Relaxed structures from a DFT study of Zr in place of Hf at the 180° domain wall on (100) in polar orthorhombic (Pca21) Hf0.5Zr0.5O2

They can include metastable forms and reference structures, such as a clean host or a free molecule. Learned potentials proposed many of the starting structures, and made any amorphous part.

The defect with the wall at one place (Hf31O128Zr33), relaxed in r2SCAN+rVV10:
192
Lattice="5.0629 5.039 0 -5.0629 5.039 0 0.1845 -0.3159 42.0486" pbc="T T T"
O -1.269 3.875 0.13
O 3.793 3.875 0.13
O -3.847 6.121 0.472
O 1.215 6.121 0.472
Hf -0.173 2.443 1.155
Hf -0.173 7.482 1.155
Zr -2.665 4.798 1.461
Zr 2.398 4.798 1.461
O -1.008 5.896 2.125
O 4.055 5.896 2.125
O 1.112 3.431 2.484
O 1.112 8.47 2.484
O -1.409 3.461 2.742
O -1.409 8.5 2.742
O -3.475 5.826 3.204
O 1.588 5.826 3.204
Hf -0.168 4.819 3.779
Hf -0.168 9.858 3.779
Zr 2.382 2.442 4.095
Zr 2.382 7.481 4.095
O -0.879 1.446 4.692
O -0.879 6.485 4.692
O 1.119 3.833 5.129
O 1.119 8.872 5.129
O -1.402 3.833 5.353
O 3.661 3.833 5.353
O -3.406 6.52 5.87
O 1.657 6.52 5.87
Hf -0.145 2.488 6.405
Hf -0.145 7.527 6.405
Zr -2.667 4.833 6.728
Zr 2.396 4.833 6.729
O -0.845 5.842 7.292
O 4.218 5.842 7.292
O 1.128 3.47 7.774
O 1.128 8.508 7.774
O -1.386 3.471 7.973
O -1.386 8.51 7.973
O -3.374 5.824 8.51
O 1.689 5.824 8.51
Hf -0.134 4.844 9.029
Hf 4.929 4.844 9.029
Zr 2.402 2.492 9.359
Zr 2.402 7.531 9.359
O -0.821 1.501 9.911
O -0.821 6.54 9.911
O -3.924 3.878 10.406
O 1.139 3.878 10.406
O -1.38 3.875 10.595
O 3.683 3.875 10.595
O -3.363 6.572 11.141
O 1.7 6.572 11.141
Hf -0.122 2.523 11.655
Hf -0.122 7.562 11.655
Zr -2.649 4.867 11.985
Zr 2.414 4.866 11.985
O -0.815 0.833 12.534
O -0.815 5.872 12.534
O 1.145 3.5 13.035
O 1.145 8.539 13.035
O -1.368 3.505 13.222
O -1.368 8.544 13.222
O -3.351 5.854 13.764
O 1.712 5.854 13.764
Hf -0.115 4.878 14.281
Hf 4.948 4.878 14.281
Zr 2.418 2.526 14.611
Zr 2.418 7.565 14.611
O -0.806 1.532 15.163
O -0.806 6.571 15.163
O -3.907 3.914 15.658
O 1.156 3.914 15.658
O -1.361 3.907 15.852
O 3.702 3.907 15.852
O 1.708 1.565 16.384
O 1.708 6.604 16.385
Hf -0.104 2.558 16.91
Hf -0.104 7.598 16.91
Zr -2.637 4.903 17.235
Zr 2.426 4.902 17.235
O -0.82 0.883 17.801
O -0.817 5.921 17.799
O 1.16 3.539 18.281
O 1.16 8.579 18.28
O -1.351 3.552 18.494
O 3.711 3.55 18.495
O -3.368 5.906 18.984
O 1.695 5.905 18.985
Hf -0.1 4.925 19.54
Hf 4.963 4.927 19.542
Zr 2.425 2.55 19.865
Zr 2.43 7.589 19.862
O -0.853 1.542 20.456
O -0.869 6.568 20.455
O -3.884 3.936 20.893
O 1.172 3.934 20.899
O -1.341 3.941 21.144
O 3.721 3.945 21.139
O 1.6 6.55 21.545
O 1.588 1.517 21.555
Hf -0.062 2.613 22.177
Zr -0.056 7.637 22.186
Zr 2.442 4.948 22.493
Zr -2.629 4.952 22.488
O -1.223 1.282 23.157
O -1.233 6.316 23.166
O 1.343 3.498 23.528
O 1.35 8.545 23.536
O -1.148 3.746 23.777
O 3.907 3.749 23.787
O -3.668 5.969 24.143
O 1.393 5.972 24.134
Zr -2.248 2.289 24.808
Zr -2.254 7.326 24.813
Hf 0.252 4.629 25.125
Hf 0.252 9.668 25.129
O -1.399 5.724 25.748
O 3.662 5.726 25.746
O 1.529 3.299 26.161
O 1.531 8.336 26.162
O -0.983 3.307 26.405
O -0.984 8.347 26.409
O -4.012 5.703 26.843
O 1.051 5.702 26.841
Zr -2.235 4.69 27.436
Zr 2.827 4.692 27.436
Hf 0.292 2.314 27.759
Hf 0.292 7.352 27.759
O -1.503 6.372 28.317
O 3.561 6.374 28.316
O -3.518 3.688 28.806
O 1.544 3.688 28.806
O -0.967 3.7 29.023
O -0.967 8.738 29.024
O 1.013 1.317 29.499
O 1.014 6.355 29.499
Zr -2.233 2.338 30.066
Zr -2.233 7.376 30.066
Hf -4.764 4.681 30.39
Hf 0.298 4.681 30.39
O -1.51 5.678 30.919
O 3.553 5.678 30.919
O 1.555 3.334 31.447
O 1.555 8.372 31.447
O -0.962 3.328 31.649
O -0.962 8.367 31.649
O 1.007 0.671 32.134
O 1.007 5.71 32.134
Zr -2.224 4.715 32.691
Zr 2.839 4.715 32.691
Hf 0.312 2.36 33.019
Hf 0.312 7.399 33.019
O -1.506 6.418 33.546
O 3.557 6.418 33.546
O -3.499 3.732 34.074
O 1.564 3.732 34.074
O -0.951 3.735 34.279
O 4.112 3.735 34.279
O 1.027 1.361 34.757
O 1.027 6.4 34.757
Zr -2.217 2.372 35.322
Zr -2.217 7.411 35.322
Hf -4.74 4.718 35.645
Hf 0.323 4.718 35.645
O -1.476 5.726 36.183
O 3.587 5.726 36.183
O -3.482 3.373 36.698
O 1.58 3.373 36.698
O -0.94 3.373 36.924
O -0.94 8.412 36.924
O 1.059 0.721 37.359
O 1.059 5.76 37.359
Zr -2.203 4.764 37.956
Zr 2.86 4.764 37.956
Hf 0.347 2.387 38.272
Hf 0.347 7.426 38.272
O -1.408 1.379 38.849
O -1.408 6.418 38.849
O -3.475 3.744 39.309
O 1.588 3.744 39.31
O -0.934 3.775 39.568
O 4.129 3.775 39.568
O 1.187 1.31 39.928
O 1.188 6.349 39.928
Zr -2.219 2.408 40.59
Zr 2.844 2.408 40.59
Hf -4.711 4.762 40.896
Hf 0.352 4.762 40.896
O -1.037 1.084 41.581
O -1.037 6.123 41.581
O 1.448 3.331 41.922
O 1.448 8.37 41.922

The defect with the wall at one place (Hf31O128Zr33), relaxed in r2SCAN+rVV10:
192
Lattice="5.0629 5.039 0 -5.0629 5.039 0 0.1845 -0.3159 42.0486" pbc="T T T"
O -1.272 3.875 0.128
O 3.791 3.876 0.128
O -3.852 6.105 0.487
O 1.211 6.105 0.487
Hf -0.197 2.414 1.15
Hf -0.197 7.452 1.15
Zr -2.684 4.756 1.468
Zr 2.378 4.756 1.468
O -1.019 5.851 2.125
O 4.044 5.851 2.125
O 1.099 3.37 2.487
O 1.099 8.409 2.487
O -1.428 3.407 2.738
O -1.428 8.446 2.738
O -3.49 5.755 3.215
O 1.573 5.755 3.215
Hf -0.179 4.743 3.779
Hf -0.179 9.782 3.779
Zr 2.371 2.368 4.095
Zr 2.372 7.407 4.095
O -0.896 1.361 4.694
O -0.896 6.4 4.694
O 1.101 3.74 5.132
O 1.101 8.779 5.132
O -1.414 3.74 5.353
O 3.649 3.74 5.353
O -3.415 6.421 5.872
O 1.648 6.421 5.872
Hf -0.162 2.375 6.406
Hf -0.162 7.414 6.406
Zr -2.684 4.725 6.728
Zr 2.379 4.725 6.728
O -0.853 5.719 7.293
O 4.21 5.719 7.293
O 1.117 3.342 7.775
O 1.117 8.381 7.775
O -1.403 3.342 7.971
O -1.403 8.381 7.971
O -3.39 5.687 8.512
O 1.673 5.687 8.512
Hf -0.145 4.695 9.028
Hf -0.145 9.734 9.028
Zr 2.392 2.35 9.358
Zr 2.392 7.389 9.358
O -0.837 1.346 9.909
O -0.837 6.385 9.909
O 1.123 3.716 10.408
O 1.123 8.755 10.408
O -1.39 3.713 10.594
O 3.672 3.713 10.594
O -3.37 6.402 11.141
O 1.693 6.402 11.141
Hf -0.137 2.339 11.653
Hf -0.137 7.378 11.653
Zr -2.664 4.689 11.984
Zr 2.399 4.689 11.984
O -0.82 5.679 12.532
O 4.243 5.679 12.533
O 1.135 3.302 13.035
O 1.135 8.34 13.035
O -1.383 3.306 13.217
O -1.383 8.345 13.217
O -3.362 5.646 13.768
O 1.7 5.646 13.768
Hf -0.124 4.658 14.278
Hf -0.124 9.697 14.278
Zr 2.41 2.316 14.609
Zr 2.411 7.354 14.609
O -0.815 1.31 15.156
O -0.815 6.35 15.156
O 1.142 3.682 15.661
O 1.142 8.721 15.661
O -1.371 3.676 15.845
O 3.692 3.676 15.845
O -3.352 6.368 16.389
O 1.712 6.367 16.389
Hf -0.117 2.303 16.904
Hf -0.117 7.342 16.904
Zr -2.646 4.656 17.234
Zr 2.417 4.655 17.235
O -0.805 5.646 17.784
O 4.255 5.647 17.786
O 1.155 3.266 18.283
O 1.155 8.305 18.282
O -1.362 3.273 18.474
O -1.363 8.311 18.475
O -3.355 5.616 19.007
O 1.708 5.615 19.01
Hf -0.104 4.619 19.532
Hf -0.105 9.66 19.533
Zr 2.423 2.28 19.858
Zr 2.428 7.319 19.857
O -0.809 1.264 20.421
O -0.824 6.292 20.418
O 1.158 3.643 20.909
O 1.164 8.685 20.902
O -1.353 3.628 21.122
O 3.707 3.634 21.115
O -3.362 6.319 21.614
O 1.711 6.314 21.606
Hf -0.101 2.253 22.167
Zr -0.102 7.284 22.173
Zr -2.642 4.629 22.487
Zr 2.427 4.63 22.492
O -0.869 5.629 23.087
O 4.205 5.638 23.081
O 1.172 3.251 23.525
O 1.176 8.297 23.53
O -1.341 3.231 23.769
O -1.347 8.285 23.779
O -3.478 5.674 24.181
O 1.575 5.677 24.176
Hf -0.063 4.562 24.802
Hf -0.06 9.612 24.803
Zr 2.437 2.23 25.121
Zr 2.435 7.27 25.119
O -1.218 5.901 25.782
O 3.841 5.902 25.781
O -3.718 3.694 26.155
O 1.345 3.694 26.154
O -1.147 3.436 26.405
O -1.147 8.476 26.408
O 1.41 1.226 26.775
O 1.413 6.266 26.775
Zr -2.241 4.9 27.435
Zr 2.822 4.9 27.436
Hf 0.26 2.563 27.755
Hf 0.26 7.602 27.754
O -1.386 1.46 28.375
O -1.388 6.499 28.375
O -3.523 3.892 28.788
O 1.54 3.892 28.788
O -0.974 3.88 29.034
O 4.089 3.88 29.035
O 1.061 1.489 29.472
O 1.062 6.527 29.471
Zr -2.225 2.496 30.063
Zr 2.838 2.496 30.063
Hf -4.759 4.876 30.385
Hf 0.304 4.875 30.385
O -1.489 5.856 30.945
O 3.574 5.856 30.945
O -3.506 3.501 31.431
O 1.557 3.501 31.431
O -0.955 3.49 31.653
O -0.955 8.529 31.653
O 1.03 0.834 32.123
O 1.03 5.873 32.123
Zr -2.22 4.851 32.693
Zr 2.842 4.851 32.693
Hf 0.312 2.505 33.015
Hf 0.312 7.544 33.015
O -1.49 1.505 33.551
O -1.49 6.544 33.552
O -3.494 3.852 34.071
O 1.569 3.852 34.071
O -0.95 3.856 34.283
O 4.113 3.856 34.283
O 1.032 1.473 34.753
O 1.032 6.512 34.753
Zr -2.209 2.471 35.322
Zr 2.854 2.471 35.322
Hf -4.732 4.825 35.642
Hf 0.331 4.825 35.642
O -1.472 5.82 36.186
O 3.591 5.82 36.186
O -3.48 3.462 36.695
O 1.583 3.462 36.695
O -0.932 3.459 36.923
O -0.932 8.498 36.923
O 1.07 0.802 37.357
O 1.07 5.841 37.357
Zr -2.201 4.832 37.955
Zr 2.862 4.832 37.955
Hf 0.349 2.456 38.27
Hf 0.349 7.495 38.27
O -1.4 1.443 38.841
O -1.4 6.481 38.841
O -3.465 3.79 39.313
O 1.598 3.79 39.313
O -0.929 3.829 39.567
O 4.133 3.829 39.567
O 1.191 1.347 39.929
O 1.191 6.386 39.929
Zr -2.208 2.442 40.582
Zr 2.855 2.442 40.582
Hf -4.696 4.785 40.9
Hf 0.367 4.785 40.9
O -1.04 1.093 41.567
O -1.04 6.131 41.567
O 1.442 3.323 41.925
O 1.442 8.362 41.925

The defect with the wall at one place (Hf31O128Zr33), relaxed in r2SCAN+rVV10:
192
Lattice="5.0629 5.039 0 -5.0629 5.039 0 0.1845 -0.3159 42.0486" pbc="T T T"
O -1.28 3.878 0.132
O 3.782 3.878 0.132
O -3.857 6.126 0.473
O 1.206 6.125 0.473
Hf -0.183 2.447 1.154
Hf -0.183 7.486 1.154
Zr -2.675 4.802 1.46
Zr 2.388 4.802 1.46
O -1.019 5.901 2.126
O 4.044 5.9 2.126
O 1.102 3.436 2.484
O 1.102 8.475 2.484
O -1.419 3.466 2.743
O -1.419 8.505 2.743
O -3.486 5.831 3.205
O 1.577 5.831 3.205
Hf -0.178 4.824 3.777
Hf 4.885 4.824 3.777
Zr 2.372 2.447 4.093
Zr 2.372 7.486 4.093
O -0.89 1.451 4.693
O -0.89 6.49 4.693
O 1.108 3.838 5.129
O 1.108 8.877 5.129
O -1.413 3.839 5.353
O 3.65 3.839 5.353
O -3.417 6.526 5.872
O 1.646 6.526 5.872
Hf -0.156 2.493 6.404
Hf -0.156 7.532 6.404
Zr -2.678 4.838 6.727
Zr 2.385 4.838 6.727
O -0.856 5.847 7.292
O 4.207 5.847 7.292
O 1.117 3.476 7.775
O 1.117 8.514 7.775
O -1.398 3.476 7.973
O -1.398 8.515 7.973
O -3.385 5.829 8.511
O 1.678 5.829 8.511
Hf -0.146 4.85 9.027
Hf 4.917 4.85 9.027
Zr 2.39 2.498 9.357
Zr 2.39 7.537 9.357
O -0.832 1.508 9.91
O -0.832 6.547 9.91
O 1.126 3.884 10.407
O 1.126 8.923 10.407
O -1.393 3.882 10.593
O 3.67 3.882 10.593
O -3.373 6.579 11.142
O 1.69 6.579 11.142
Hf -0.134 2.529 11.652
Hf -0.134 7.568 11.652
Zr -2.661 4.872 11.983
Zr 2.401 4.872 11.983
O -0.824 0.837 12.531
O -0.824 5.875 12.531
O 1.132 3.506 13.036
O 1.132 8.545 13.036
O -1.382 3.509 13.217
O 3.681 3.509 13.217
O -3.358 5.857 13.767
O 1.705 5.857 13.767
Hf -0.128 4.884 14.277
Hf 4.935 4.883 14.277
Zr 2.406 2.534 14.608
Zr 2.406 7.573 14.608
O -0.81 1.545 15.156
O -0.81 6.584 15.155
O -3.921 3.921 15.661
O 1.142 3.921 15.661
O -1.376 3.917 15.841
O 3.687 3.917 15.841
O 1.708 1.578 16.392
O 1.709 6.616 16.393
Hf -0.117 2.564 16.902
Hf -0.117 7.603 16.902
Zr -2.646 4.907 17.232
Zr 2.417 4.907 17.233
O -0.81 0.873 17.78
O -0.807 5.909 17.778
O 1.147 3.54 18.287
O 1.148 8.58 18.286
O -1.365 3.546 18.47
O 3.697 3.545 18.47
O -3.347 5.896 19.012
O 1.717 5.894 19.015
Hf -0.112 4.917 19.527
Hf 4.951 4.92 19.527
Zr -2.639 2.568 19.858
Zr 2.418 2.568 19.858
O -0.794 1.579 20.41
O -0.809 6.609 20.406
O -3.9 3.961 20.905
O 1.157 3.958 20.912
O -1.359 3.949 21.103
O 3.7 3.956 21.097
O 1.716 1.612 21.64
O 1.726 6.647 21.633
Hf -0.103 2.601 22.161
Zr -0.106 7.635 22.166
Zr -2.64 4.941 22.484
Zr 2.427 4.942 22.488
O -0.815 0.924 23.052
O -0.824 5.953 23.054
O 1.158 3.584 23.537
O 1.162 8.63 23.541
O -1.353 3.589 23.749
O 3.704 3.604 23.76
O -3.366 5.951 24.24
O 1.688 5.954 24.235
Hf -0.101 4.965 24.796
Hf 4.965 4.974 24.797
Zr -2.638 2.592 25.119
Zr 2.426 2.592 25.12
O -0.86 1.583 25.714
O -0.858 6.621 25.71
O -3.889 3.975 26.153
O 1.174 3.975 26.152
O -1.34 3.986 26.397
O 3.724 3.985 26.401
O 1.587 1.555 26.811
O 1.589 6.594 26.81
Hf -0.061 2.655 27.429
Hf -0.06 7.693 27.428
Zr -2.624 4.993 27.745
Zr 2.441 4.993 27.746
O -1.213 1.32 28.413
O -1.215 6.359 28.411
O 1.345 3.532 28.779
O 1.345 8.57 28.779
O -1.148 3.787 29.033
O 3.915 3.786 29.034
O -3.648 5.996 29.401
O 1.415 5.997 29.401
Zr -2.242 2.325 30.062
Zr -2.241 7.363 30.062
Hf 0.259 4.663 30.378
Hf 0.259 9.702 30.378
O -1.384 5.768 31.005
O 3.678 5.768 31.005
O 1.538 3.334 31.411
O 1.538 8.373 31.411
O -0.976 3.348 31.664
O -0.976 8.387 31.665
O 1.065 0.701 32.093
O 1.065 5.74 32.093
Zr -2.228 4.73 32.69
Zr 2.835 4.731 32.69
Hf 0.302 2.348 33.009
Hf 0.302 7.387 33.009
O -1.482 6.402 33.579
O 3.58 6.402 33.579
O -3.51 3.721 34.053
O 1.552 3.721 34.053
O -0.96 3.732 34.288
O 4.103 3.732 34.288
O 1.039 1.346 34.74
O 1.04 6.385 34.74
Zr -2.225 2.373 35.323
Zr -2.224 7.412 35.323
Hf -4.75 4.72 35.639
Hf 0.313 4.72 35.639
O -1.472 5.735 36.195
O 3.591 5.735 36.195
O -3.495 3.381 36.689
O 1.568 3.381 36.689
O -0.952 3.377 36.93
O -0.952 8.416 36.93
O 1.058 0.731 37.353
O 1.058 5.77 37.353
Zr -2.213 4.77 37.956
Zr 2.85 4.77 37.956
Hf 0.336 2.389 38.269
Hf 0.336 7.428 38.269
O -1.412 1.38 38.855
O -1.412 6.418 38.855
O -3.486 3.744 39.306
O 1.577 3.744 39.306
O -0.945 3.778 39.571
O 4.118 3.778 39.571
O 1.181 1.31 39.927
O 1.181 6.349 39.926
Zr -2.228 2.411 40.589
Zr 2.834 2.411 40.589
Hf -4.722 4.766 40.894
Hf 0.341 4.766 40.894
O -1.046 1.088 41.583
O -1.046 6.127 41.583
O 1.437 3.336 41.921
O 1.437 8.374 41.921
